Relaxed surfaces of TeSe3Zn4 (I-42m)

Miller indices refer to the conventional cell with roughly a = 5.8 Å, c = 11.5 Å. A slab's termination, or an adsorbate's site, needn't be the most stable one. Unless it was free, the lattice is the bulk crystal's, which may come from another functional.

A (102) slab (18 Se, 6 Te and 24 Zn atoms), relaxed in r2SCAN+rVV10:
48
Lattice="5.7537 0 0 0 16.2615 0 0 0 24.5941" pbc="T T F"
Te 2.91 2.017 6.887
Se 2.916 6.072 7.078
Se 2.921 10.226 7.06
Se 2.872 14.163 7.104
Zn 1.911 8.154 7.649
Zn 1.686 4.126 7.698
Zn 1.747 12.168 7.785
Zn 1.746 16.164 7.753
Zn 4.241 1.996 9.139
Zn 4.276 14.22 9.086
Zn 4.176 5.998 9.155
Zn 4.137 10.254 9.157
Se 5.653 4.027 9.284
Te 5.666 8.137 9.25
Se 5.655 12.188 9.313
Se 5.659 16.249 9.291
Se 2.801 2.005 11.195
Zn 1.431 4.05 11.232
Se 2.806 6.084 11.223
Zn 1.263 0.075 11.35
Se 2.803 10.145 11.26
Te 2.802 14.226 11.264
Zn 1.415 8.104 11.39
Zn 1.299 12.099 11.361
Zn 4.14 1.924 13.245
Zn 4.175 6.162 13.233
Zn 4.291 10.156 13.204
Te 5.679 4.034 13.33
Se 5.68 8.115 13.334
Se 5.683 12.176 13.371
Zn 4.308 14.21 13.362
Se 5.678 16.255 13.399
Se 2.783 2.011 15.303
Se 2.778 6.072 15.281
Te 2.79 10.124 15.344
Se 2.776 14.234 15.31
Zn 1.26 8.007 15.437
Zn 1.299 12.262 15.439
Zn 1.364 0.002 15.455
Zn 1.399 4.04 15.509
Zn 4.623 2.097 16.841
Zn 4.624 6.093 16.81
Zn 4.788 10.107 16.945
Zn 4.563 14.134 16.896
Se 5.749 4.098 17.49
Se 0.044 8.034 17.534
Se 0.04 12.188 17.516
Te 0.034 16.243 17.707

A (110) slab (9 Se, 3 Te and 12 Zn atoms), relaxed in r2SCAN+rVV10 with the first 8 atoms held:
24
Lattice="7.0397 0 0 -2.3371 6.6404 0 0 0 24.5267" pbc="T T F"
Zn 3.567 2.459 11.198
Se 3.52 0 11.294
Se -1.169 3.32 11.294
Zn -1.122 5.78 11.39
Se 0 0 13.328
Zn -0.095 2.443 13.328
Te 2.351 3.32 13.328
Zn 2.367 5.919 13.328
Se -1.085 3.237 7.102
Se 1.289 6.589 7.102
Zn -0.777 5.535 7.624
Zn 3.86 2.252 7.731
Zn -0.02 2.618 9.205
Se 2.335 3.331 9.245
Zn 2.227 5.791 9.205
Te 7.017 0.016 9.28
Se 3.484 0.028 15.322
Se 5.833 3.345 15.322
Zn -1.197 5.833 15.387
Zn 3.527 2.487 15.546
Zn 0.333 2.347 16.857
Zn 2.6 5.547 16.857
Se 2.403 3.283 17.544
Te -2.241 6.572 17.673
